Relaxed surfaces of Sn3Ge (P-4m2)

Miller indices refer to the conventional cell with roughly a = 4.6 Å, c = 6.4 Å. A slab's termination, or an adsorbate's site, needn't be the most stable one. Unless it was free, the lattice is the bulk crystal's, which may come from another functional.

A (001) slab (4 Ge and 12 Sn atoms), relaxed in r2SCAN+rVV10 with the first 8 atoms held:
16
Lattice="4.4643 0 0 0 8.9286 0 0 0 25.2718" pbc="T T F"
Ge 2.232 2.232 10.31
Ge 2.232 6.696 10.31
Sn 0 2.232 11.792
Sn 0 6.696 11.792
Sn 0 0 13.48
Sn 0 4.464 13.48
Sn 2.232 0 15.167
Sn 2.232 4.464 15.167
Sn 0 8.616 6.922
Sn 0 5.875 7.797
Sn 2.232 4.431 8.723
Sn 2.232 8.907 8.763
Ge 2.232 6.723 16.722
Ge 2.232 2.271 16.797
Sn 0 0.989 17.542
Sn 0 7.07 18.314

A (101) slab (4 Ge and 12 Sn atoms), relaxed in r2SCAN+rVV10 with the first 8 atoms held:
16
Lattice="4.4643 0 0 0 7.7537 0 0 0 26.2018" pbc="T T F"
Ge 2.232 1.306 10.79
Sn 0 5.183 10.79
Sn 0 2.519 11.644
Sn 2.232 6.563 11.762
Sn 0 2.613 14.44
Ge 2.232 6.49 14.44
Sn 0 7.702 15.294
Sn 2.232 3.993 15.412
Ge 2.232 3.018 6.751
Sn 0 4.021 7.885
Sn 0 6.8 8.002
Sn 2.232 0.759 8.217
Ge 2.232 4.39 18.022
Sn 0 0.931 18.115
Sn 0 5.89 18.247
Sn 2.232 2.075 19.474

A (321) slab (9 Ge and 27 Sn atoms), relaxed in r2SCAN+rVV10 with the first 12 atoms held:
36
Lattice="8.9471 0 0 -2.1907 11.6208 0 0 0 24.3252" pbc="T T F"
Sn 0.037 10.326 10.786
Ge 4.51 10.326 10.786
Sn 4.41 3.369 11.109
Sn 0.082 3.509 11.07
Ge 0.018 6.02 12.001
Sn 4.492 6.02 12.001
Sn 6.675 10.685 12.324
Sn 2.346 10.824 12.285
Sn 0 1.715 13.216
Ge 4.474 1.715 13.216
Sn 2.183 6.38 13.54
Sn 6.801 6.519 13.5
Sn 6.629 10.524 7.029
Sn 7.49 5.463 7.805
Sn 1.491 5.405 7.943
Sn 2.244 8.29 7.973
Ge 6.667 7.971 8.398
Ge 1.997 11 8.366
Sn 1.834 0.559 8.538
Sn 6.731 0.286 8.634
Sn 6.708 3.112 9.438
Ge 2.211 3.13 9.508
Sn 0.024 7.523 9.822
Sn 4.418 7.855 9.822
Ge 6.766 9.028 14.416
Sn 2.402 9.062 14.435
Sn 2.361 2.136 14.833
Sn 6.59 1.854 14.882
Sn 6.524 4.7 15.742
Ge 2.565 4.807 15.709
Sn -0.029 8.838 16.016
Sn 4.686 9.07 16.108
Sn 0.162 5.815 16.301
Sn 1.29 11.404 16.36
Ge 6.141 0.024 16.954
Sn 4.458 6.154 17.251

A (320) slab (18 Ge and 54 Sn atoms), relaxed in r2SCAN+rVV10 with the first 28 atoms held:
72
Lattice="12.6792 0 0 0 16.0963 0 0 0 25.4236" pbc="T T F"
Sn 4.652 3.715 10.855
Sn 10.992 3.715 10.855
Ge 3.17 11.763 10.855
Ge 9.509 11.763 10.855
Sn 1.687 6.81 11.474
Sn 8.027 6.81 11.474
Sn 0 14.858 11.474
Sn 6.34 14.858 11.474
Ge 3.17 1.857 12.093
Ge 9.509 1.857 12.093
Sn 4.652 9.905 12.093
Sn 10.992 9.905 12.093
Sn 0 4.953 12.712
Sn 6.34 4.953 12.712
Sn 1.687 13.001 12.712
Sn 8.027 13.001 12.712
Sn 4.652 0 13.331
Sn 10.992 0 13.331
Ge 3.17 8.048 13.331
Ge 9.509 8.048 13.331
Sn 1.687 3.095 13.95
Sn 8.027 3.095 13.95
Sn 0 11.144 13.95
Sn 6.34 11.144 13.95
Sn 4.652 6.191 14.569
Sn 10.992 6.191 14.569
Ge 3.17 14.239 14.569
Ge 9.509 14.239 14.569
Sn 0.779 12.951 7.514
Sn 7.423 4.862 7.588
Sn 3.916 1.095 7.942
Ge 4.064 9.16 8.097
Sn 6.081 11.001 8.104
Sn 1.733 3.071 8.222
Sn 10.492 7.706 8.176
Sn 4.909 6.585 8.288
Ge 10.077 15.844 8.325
Ge 2.864 14.745 8.425
Sn 6.359 2.458 8.945
Sn 1.729 10.533 8.989
Sn 11.987 1.687 9.084
Sn 8.565 9.905 9.113
Sn 11.217 13.541 9.432
Ge 9.327 5.556 9.517
Ge 2.894 5.251 9.597
Sn 4.882 13.31 9.562
Sn 6.086 8.582 10.142
Sn 12.561 8.574 10.091
Sn 1.861 0.573 10.214
Sn 8.179 0.553 10.163
Sn 8.2 9.332 15.21
Sn 6.221 1.331 15.333
Sn 12.426 1.323 15.281
Sn 1.84 9.353 15.261
Ge 9.234 4.655 15.826
Ge 2.987 4.349 15.907
Sn 11.221 12.692 15.862
Sn 4.878 12.461 15.992
Sn 2.226 0 16.31
Sn 5.647 8.219 16.34
Sn 8.068 15.468 16.435
Sn 0.019 7.447 16.479
Ge 9.204 11.257 16.998
Sn 11.249 3.321 17.135
Ge 3.737 10.158 17.098
Sn 4.153 2.199 17.248
Sn 8.073 6.834 17.202
Ge 10.403 0.746 17.327
Sn 12.42 15 17.32
Sn 10.255 8.81 17.482
Sn 1.084 5.043 17.835
Sn 7.118 13.051 17.91

A (211) slab (14 Ge and 42 Sn atoms), relaxed in r2SCAN+rVV10 with the first 20 atoms held:
56
Lattice="8.9471 0 0 4.5289 14.8314 0 0 0 27.6101" pbc="T T F"
Sn 4.537 0.057 12.346
Sn 6.801 7.473 12.346
Sn 11.13 7.342 12.408
Sn 13.394 14.758 12.408
Ge 4.474 2.688 12.853
Sn 8.947 2.688 12.853
Ge 6.738 10.103 12.853
Sn 11.212 10.103 12.853
Sn 6.638 3.294 14.312
Sn 2.309 3.425 14.25
Sn 8.902 10.71 14.312
Sn 4.574 10.841 14.25
Ge 2.246 6.055 14.757
Sn 6.72 6.055 14.757
Ge 4.51 13.471 14.757
Sn 8.984 13.471 14.757
Sn 4.41 6.662 16.216
Sn 9.029 6.793 16.155
Sn 6.675 14.077 16.216
Sn 11.293 14.208 16.155
Sn 4.377 13.63 7.202
Sn 1.697 0.765 8.445
Ge 8.571 14.351 8.431
Sn 6.659 0.307 8.632
Ge 2.205 3.494 8.648
Sn 8.947 11.632 8.563
Sn 5.165 8.811 8.711
Sn 8.15 8.796 8.866
Ge 4.381 11.398 8.973
Sn 6.748 2.986 9.549
Sn 4.231 3.938 10.432
Sn 9.166 4.214 10.365
Sn 6.672 11.158 10.437
Sn 11.12 11.561 10.445
Sn 4.475 6.834 10.808
Ge 8.962 6.916 10.87
Sn 6.839 14.065 10.856
Ge 11.238 14.134 11.09
Ge 6.675 2.071 16.647
Sn 4.393 9.437 16.636
Ge 8.957 9.399 16.603
Sn 2.242 2.07 16.786
Sn 6.776 9.817 18.087
Sn 8.785 2.696 18.186
Sn 4.619 2.818 18.233
Sn 11.043 9.547 18.257
Sn 11.1 12.401 18.565
Ge 6.689 12.657 18.585
Sn 9.183 5.539 18.741
Ge 4.374 5.582 18.65
Sn 6.697 6.903 18.986
Sn 4.406 13.899 19.325
Sn 8.903 14.001 19.315
Sn 2.413 7.016 20.038
Ge 8.273 1.356 20.462
Sn 5.477 1.416 20.62

A (210) slab (14 Ge and 42 Sn atoms), relaxed in r2SCAN+rVV10:
56
Lattice="9.9825 0 0 0 12.6792 0 0 0 28.2555" pbc="T T F"
Sn 0.701 5.454 7.906
Sn 5.281 8.674 7.894
Sn 1.945 11.997 7.853
Ge 6.77 2.238 8.108
Sn 4.092 1.547 8.191
Sn 8.699 0.237 8.335
Sn 8.069 4.543 9.15
Ge 2.955 9.726 9.065
Ge 2.435 3.51 9.176
Sn 7.352 10.505 9.262
Sn 5.885 6.416 9.779
Sn 0.989 7.845 9.824
Sn 0.728 1.582 10.102
Sn 5.982 0.319 10.173
Ge 8.989 9.305 11.05
Sn 3.966 4.701 11.078
Sn 3.977 11.025 11.163
Ge 8.878 3.192 11.312
Sn 6.94 7.834 12.026
Sn 1.961 0.06 12.143
Sn 2.026 6.472 12.099
Sn 6.948 1.739 12.379
Sn 0.012 10.895 12.995
Sn 0.087 4.681 13.145
Ge 5.098 9.526 13.064
Ge 4.921 3.268 13.165
Sn 7.937 6.222 14.095
Sn 3.067 8.134 14.103
Sn 2.922 1.794 14.152
Sn 8.035 12.562 14.161
Ge 1.069 9.607 15.09
Sn 5.903 11.02 15.111
Ge 0.891 3.187 15.192
Sn 5.977 4.555 15.261
Sn 9.024 8.078 15.877
Sn 4.029 6.4 16.113
Sn 3.963 0.133 16.156
Sn 9.032 1.495 16.23
Ge 7.094 9.532 16.944
Sn 2.013 4.686 17.092
Ge 6.983 2.965 17.206
Sn 2.023 11.04 17.177
Sn 0.007 6.659 18.083
Sn 5.262 7.922 18.154
Sn 5.001 1.506 18.431
Sn 0.105 0.077 18.477
Sn 8.62 4.166 18.994
Ge 3.555 9.849 19.079
Sn 7.903 10.882 19.106
Ge 3.035 3.387 19.191
Sn 7.273 6.577 19.92
Sn 1.898 7.886 20.064
Ge 9.202 8.578 20.147
Sn 5.289 11.793 20.35
Sn 0.709 2.334 20.362
Sn 4.045 5.657 20.402

A (102) slab (6 Ge and 18 Sn atoms), relaxed in r2SCAN+rVV10 with the first 10 atoms held:
24
Lattice="4.4643 0 0 0 10.9504 0 0 0 29.7038" pbc="T T F"
Sn 0 0.873 12.226
Sn 0 3.67 12.309
Ge 2.232 7.325 13.601
Sn 2.232 4.647 13.685
Sn 0 8.184 14.81
Sn 0 0.03 14.894
Ge 2.232 3.685 16.186
Sn 2.232 1.007 16.27
Sn 0 4.543 17.395
Sn 0 7.34 17.478
Ge 2.232 3.497 7.99
Sn 0 9.941 8.384
Sn 2.232 0.783 8.529
Sn 0 4.191 9.455
Sn 0 7.221 9.628
Sn 2.232 8.158 11.11
Ge 2.232 10.843 11.103
Sn 2.232 8.445 18.747
Ge 2.232 0.185 18.78
Sn 0 0.616 20.243
Sn 0 3.665 20.192
Sn 2.232 5.336 20.845
Ge 2.232 7.935 21.382
Sn 0 9.255 22.354

A (111) slab (12 Ge and 36 Sn atoms), relaxed in r2SCAN+rVV10:
48
Lattice="6.3135 0 0 0 14.1641 0 0 0 31.2348" pbc="T T F"
Ge 5.73 1.92 7.335
Sn 6.267 11.258 7.973
Sn 3.731 3.683 8.348
Sn 4.931 13.796 8.468
Sn 2.77 6.44 8.609
Sn 4.794 8.823 9.082
Sn 1.429 2.134 9.179
Ge 0.296 6.971 9.981
Ge 2.796 14.116 10.004
Sn 1.299 11.942 10.506
Sn 4.688 5.193 10.739
Sn 3.186 9.881 11.222
Sn 6.194 2.87 11.413
Sn 4.604 0.581 11.981
Sn 1.594 7.764 12.151
Ge 6.25 12.727 12.703
Ge 3.119 5.713 12.887
Sn 4.623 10.772 13.458
Sn 1.493 3.677 13.581
Sn 3.097 1.454 14.217
Sn 6.186 8.559 14.201
Sn 1.49 13.392 14.806
Sn 4.692 6.299 14.934
Ge 3.102 11.382 15.55
Ge 6.258 4.282 15.685
Sn 1.536 9.366 16.301
Sn 4.647 2.272 16.428
Sn 6.254 0.046 17.018
Sn 3.029 7.105 17.034
Sn 4.65 11.987 17.654
Sn 1.466 4.892 17.777
Ge 6.276 9.951 18.348
Ge 3.093 2.938 18.532
Sn 4.751 7.9 19.084
Sn 1.448 0.919 19.254
Sn 3.037 12.794 19.821
Sn 0.03 5.783 20.013
Sn 1.531 10.471 20.496
Sn 4.455 3.722 20.729
Ge 5.953 1.548 21.231
Ge 3.453 8.693 21.254
Sn 4.586 13.53 22.056
Sn 1.637 6.842 22.153
Sn 5.926 9.224 22.626
Sn 1.774 1.868 22.767
Sn 0.574 11.981 22.887
Sn 3.111 4.406 23.262
Ge 2.573 13.744 23.9

A (114) slab (8 Ge and 24 Sn atoms), relaxed in r2SCAN+rVV10 with the first 14 atoms held:
32
Lattice="6.3135 0 0 0 14.1291 0 0 0 25.428" pbc="T T F"
Sn 0 2.845 10.589
Ge 3.157 9.909 10.589
Sn 1.578 11.985 11.206
Sn 4.735 5.012 11.389
Sn 3.157 0.023 12.006
Ge 0 7.088 12.006
Sn 4.735 9.164 12.622
Sn 1.578 2.191 12.806
Ge 3.157 4.267 13.422
Sn 0 11.331 13.422
Sn 1.578 6.342 14.039
Sn 4.735 13.499 14.222
Ge 0 1.446 14.839
Sn 3.157 8.51 14.839
Sn 2.004 12.926 7.217
Sn 1.637 3.43 8.198
Sn 4.199 11.015 8.319
Sn 5.087 8.272 8.55
Ge 2.709 1.012 8.564
Sn 3.268 5.893 9.082
Ge 0.052 12.48 9.08
Sn 4.964 0.527 9.798
Sn 1.399 7.911 9.903
Sn 4.556 3.443 15.526
Sn 1.807 10.828 15.63
Sn 0.111 5.462 16.346
Ge 3.208 13.004 16.348
Sn 1.931 3.083 16.879
Ge 5.866 10.343 16.864
Sn 1.042 0.339 17.109
Sn 4.794 7.925 17.23
Sn 5.161 12.558 18.211

A (104) slab (14 Ge and 42 Sn atoms), relaxed in r2SCAN+rVV10 with the first 24 atoms held:
56
Lattice="8.9286 0 0 0 18.9492 0 0 0 23.9882" pbc="T T F"
Sn 0 10.535 10.127
Sn 4.464 10.535 10.127
Sn 2.232 15.307 10.224
Sn 6.696 15.307 10.224
Sn 0 3.66 10.777
Sn 4.464 3.66 10.777
Ge 2.232 17.906 10.874
Ge 6.696 17.906 10.874
Sn 0 6.328 11.621
Sn 4.464 6.328 11.621
Sn 2.232 11.1 11.717
Sn 6.696 11.1 11.717
Sn 0 18.402 12.271
Sn 4.464 18.402 12.271
Ge 2.232 13.699 12.367
Ge 6.696 13.699 12.367
Sn 0 2.121 13.114
Sn 4.464 2.121 13.114
Sn 2.232 6.893 13.211
Sn 6.696 6.893 13.211
Sn 0 14.195 13.764
Sn 4.464 14.195 13.764
Ge 2.232 9.492 13.861
Ge 6.696 9.492 13.861
Sn 4.542 18.007 6.963
Sn 7.379 4.45 7.144
Sn 1.535 4.472 7.196
Sn 8.321 12.225 7.695
Sn 0.04 17.936 8.068
Ge 6.759 6.635 8.434
Sn 4.425 15.348 8.439
Ge 2.194 6.648 8.464
Sn 5.526 12.713 8.45
Sn 0.003 15.021 8.535
Sn 2.51 0.367 8.626
Sn 6.523 0.389 8.633
Sn 4.488 7.819 9.175
Sn 0.002 7.902 9.224
Ge 2.229 2.996 9.361
Ge 6.713 3.023 9.362
Sn 2.194 2.817 14.743
Sn 6.73 2.83 14.745
Sn 0.013 16.823 14.651
Sn 4.456 16.939 14.755
Sn 8.926 9.727 15.325
Sn 4.501 9.401 15.435
Ge 2.334 5.482 15.478
Ge 6.532 5.488 15.48
Sn 3.381 12.025 15.481
Sn 2.149 18.279 15.695
Sn 6.783 18.261 15.676
Sn 8.904 6.72 15.931
Sn 0.583 12.514 16.23
Ge 7.615 1.442 16.921
Ge 1.303 1.454 16.941
Sn 4.42 6.678 16.866

A (214) slab (9 Ge and 27 Sn atoms), relaxed in r2SCAN+rVV10 with the first 12 atoms held:
36
Lattice="9.9825 0 0 3.993 10.1964 0 0 0 24.8312" pbc="T T F"
Ge 6.988 5.066 10.864
Sn 7.986 7.551 10.944
Sn 8.984 3.362 11.404
Sn 7.986 0.749 11.485
Ge 2.995 6.63 12.105
Sn 3.993 9.115 12.186
Sn 4.991 4.926 12.646
Sn 3.993 2.313 12.726
Ge 8.984 8.193 13.347
Sn 5.99 0.482 13.427
Sn 10.981 6.49 13.887
Sn 9.983 3.877 13.967
Sn 9.174 3.244 7.398
Sn 4.958 9.231 7.371
Ge 8.926 0.7 8.187
Sn 6.397 4.374 8.349
Sn 4.387 6.544 8.285
Sn 9.583 7.49 8.537
Ge 5.09 2.164 9.12
Sn 10.557 10.151 9.053
Ge 10.836 3.67 9.536
Sn 11.887 6.147 9.693
Sn 5.903 9.269 10.112
Sn 2.708 1.827 10.157
Ge 5.173 9.673 14.58
Sn 1.994 2.028 14.709
Sn 6.114 5.34 15.248
Sn 7.185 8.009 15.299
Ge 7.221 1.269 15.699
Sn 12.849 9.371 15.84
Sn 8.274 3.704 16.315
Sn 3.576 4.854 16.502
Sn 11.537 7.005 16.69
Sn 4.952 0.585 16.913
Ge 2.863 2.351 17.243
Sn 8.816 8.035 17.771

A (113) slab (7 Ge and 21 Sn atoms), relaxed in r2SCAN+rVV10 with the first 10 atoms held:
28
Lattice="6.3135 0 0 3.1568 11.3963 0 0 0 26.0482" pbc="T T F"
Ge 6.314 7.913 11.006
Sn 4.735 10.049 11.36
Sn 3.157 0.903 11.884
Sn 1.578 3.154 12.408
Ge 3.157 5.29 12.762
Sn 7.892 7.426 13.116
Sn 3.157 9.676 13.64
Sn 4.735 0.53 14.164
Ge 6.314 2.667 14.518
Sn 4.735 4.803 14.872
Sn 5.349 10.345 7.344
Sn 1.469 3.511 7.442
Ge 2.864 1.333 8.323
Sn 2.478 5.961 8.607
Sn 7.535 8.621 8.734
Ge 3.291 10.352 9.183
Sn 5.091 1.241 9.674
Sn 6.441 3.758 10.045
Sn 4.59 5.881 10.571
Sn 6.454 6.96 15.521
Sn 4.761 9.228 15.94
Ge 3.002 0.1 16.227
Sn 1.37 2.205 16.731
Sn 3.477 4.102 17.346
Sn 2.355 6.803 17.325
Sn 8.255 11.32 17.842
Ge 3.459 9.063 18.331
Sn 5.651 2.542 18.878

A (211) slab (7 Ge and 21 Sn atoms), relaxed in r2SCAN+rVV10 with the first 12 atoms held:
28
Lattice="7.7537 0 0 -2.6129 8.5571 0 0 0 27.1648" pbc="T T F"
Sn 0 2.329 10.949
Ge -1.306 6.608 10.949
Sn 6.374 4.322 12.346
Sn -2.519 8.5 12.408
Ge 3.877 3.494 12.853
Sn 2.57 7.772 12.853
Sn 3.804 1.208 14.25
Sn 2.665 5.386 14.312
Ge 1.306 0.38 14.757
Sn 0 4.658 14.757
Sn 0.094 2.272 16.216
Sn -1.38 6.652 16.155
Sn -1.491 8.123 8.338
Sn 6.37 1.214 8.463
Ge -0.435 3.695 8.472
Sn 2.183 5.07 8.48
Sn 5.231 5.435 8.727
Ge 3.617 0.8 9.141
Sn 1.302 7.03 10.445
Sn 2.754 3.006 10.46
Ge 3.928 5.629 16.645
Sn 5.107 1.656 16.697
Sn 2.782 7.672 17.919
Sn 4.05 3.632 18.518
Ge 1.373 2.412 18.667
Sn -0.748 4.028 18.772
Sn 0.122 6.758 18.836
Sn -2.17 8.456 18.914

A (310) slab (16 Ge and 48 Sn atoms), relaxed in r2SCAN+rVV10:
64
Lattice="12.6792 0 0 0 14.1174 0 0 0 25.5739" pbc="T T F"
Sn 1.074 12.516 7.278
Sn 4.071 5.195 7.479
Sn 7.015 10.895 7.904
Sn 4.784 0.389 7.983
Sn 0.537 9.899 8.308
Sn 11.244 14.004 8.419
Ge 3.707 2.791 8.533
Sn 1.741 7.245 8.488
Ge 10.676 2.595 8.711
Sn 12.243 5.099 8.875
Sn 7.446 8.303 9.044
Sn 6.412 5.608 9.155
Ge 9.192 12.28 9.169
Ge 3.047 12.728 9.187
Sn 10.89 10.327 9.947
Sn 4.706 10.622 9.911
Sn 8.247 3.386 9.954
Sn 1.635 3.511 10.055
Sn 6.259 1.354 10.337
Ge 3.147 8.434 10.537
Sn 12.433 1.453 10.715
Ge 9.44 8.262 10.784
Sn 10.954 6.087 11.266
Sn 1.564 13.391 11.295
Sn 8.02 13.365 11.316
Sn 4.682 6.348 11.355
Sn 12.607 11.217 12.02
Ge 3.125 4.277 12.123
Ge 9.383 4.145 12.243
Sn 6.26 11.33 12.207
Sn 4.628 2.114 12.555
Sn 1.719 9.146 12.692
Sn 8.058 9.207 12.882
Sn 10.968 2.121 13.019
Ge 3.043 0.09 13.331
Sn 12.6 7.022 13.367
Ge 9.464 14.076 13.451
Sn 6.267 7.136 13.554
Sn 11.022 12.005 14.219
Sn 1.681 4.988 14.258
Sn 7.904 4.962 14.279
Sn 4.615 12.265 14.307
Ge 3.1 10.091 14.79
Sn 6.094 2.782 14.859
Ge 9.487 9.918 15.037
Sn 12.599 2.881 15.237
Sn 7.975 0.725 15.519
Sn 1.908 0.85 15.62
Sn 4.551 8.025 15.627
Sn 11.045 7.731 15.663
Ge 9.386 5.624 16.387
Ge 2.852 6.073 16.405
Sn 0.072 12.744 16.419
Sn 1.107 10.05 16.53
Sn 5.903 13.254 16.699
Ge 4.337 1.64 16.863
Ge 10.047 1.444 17.041
Sn 8.08 11.108 17.086
Sn 4.905 4.349 17.155
Sn 6.877 8.454 17.266
Sn 11.124 3.846 17.591
Sn 0.675 7.458 17.67
Sn 10.411 13.157 18.095
Sn 7.413 5.836 18.296

A (312) slab (8 Ge and 24 Sn atoms), relaxed in r2SCAN+rVV10 with the first 12 atoms held:
32
Lattice="8.9471 0 0 0.0369 10.9503 0 0 0 24.6387" pbc="T T F"
Sn 6.801 8.264 10.967
Sn 2.264 10.943 11.009
Ge 6.738 10.943 11.009
Sn 2.183 8.146 11.051
Sn 8.865 0.843 12.34
Sn 4.537 0.962 12.257
Ge 4.474 3.64 12.298
Sn 8.947 3.64 12.298
Sn 2.309 4.609 13.546
Sn 6.638 4.491 13.63
Ge 2.246 7.288 13.588
Sn 6.72 7.288 13.588
Ge 2.378 3.679 7.927
Sn 2.527 0.913 8.233
Sn 6.922 0.434 8.321
Sn 0.488 9.837 8.34
Ge 4.592 10.15 8.769
Sn 6.85 3.217 8.98
Sn 0.348 4.584 9.526
Sn 4.483 7.453 9.466
Sn 4.336 4.394 9.674
Ge 0.043 7.394 9.709
Sn 4.18 0.053 15.046
Sn 4.384 8.005 14.975
Ge 0.097 10.901 14.956
Sn 0.089 8.016 15.05
Sn 6.724 1.315 15.572
Ge 6.689 3.963 16.247
Sn 1.707 3.816 16.267
Sn 4.229 5.217 16.327
Sn 1.942 0.904 16.709
Sn 8.683 5.763 17.181

A (212) slab (14 Ge and 42 Sn atoms), relaxed in r2SCAN+rVV10 with the first 20 atoms held:
56
Lattice="9.9825 0 0 3.993 14.9846 0 0 0 26.16" pbc="T T F"
Sn 2.995 4.62 11.309
Sn 4.991 12.112 11.309
Ge 10.981 6.406 11.363
Ge 12.977 13.899 11.363
Sn 7.986 3.192 12.208
Sn 9.983 10.684 12.208
Sn 9.983 1.232 12.263
Sn 11.979 8.725 12.263
Sn 8.984 5.684 12.998
Sn 10.981 13.176 12.998
Ge 6.988 7.47 13.053
Ge 8.984 14.963 13.053
Sn 3.993 4.256 13.897
Sn 5.99 11.748 13.897
Sn 5.99 2.296 13.952
Sn 7.986 9.789 13.952
Ge 0.998 1.042 14.742
Sn 4.991 6.748 14.687
Ge 2.995 8.534 14.742
Sn 6.988 14.24 14.687
Sn 3.011 5.951 7.512
Sn 1.467 2.897 7.775
Sn 2.473 9.069 8.007
Sn 5.991 0.972 8.226
Sn 7.882 8.474 8.301
Sn 5.131 14.866 8.261
Ge 9.26 4.238 8.604
Ge 11.325 11.457 8.691
Sn 10.256 6.796 8.843
Sn 12.244 14.074 8.817
Sn 6.833 3.495 9.522
Sn 8.784 10.992 9.517
Ge 4.852 5.454 9.564
Ge 6.915 13.104 9.691
Sn 3.998 9.571 10.427
Sn 4.314 0.258 10.499
Sn 2.06 2.045 10.514
Sn 6.153 7.659 10.489
Sn 1.868 3.41 15.521
Sn 9.629 5.192 15.702
Sn 3.933 10.904 15.7
Sn 11.808 12.871 15.75
Ge 7.144 2.096 16.399
Sn 11.056 7.563 16.367
Ge 9.119 9.552 16.467
Sn 9.182 0.306 16.587
Sn 4.767 1.198 17.342
Sn 5.796 6.2 17.385
Sn 6.678 8.951 17.408
Sn 7.277 13.579 17.495
Sn 9.794 11.933 17.656
Sn 7.94 4.256 17.867
Ge 5.428 11.222 17.945
Ge 2.732 2.803 18.008
Sn 2.988 5.564 18.007
Sn 1.221 0.499 18.789
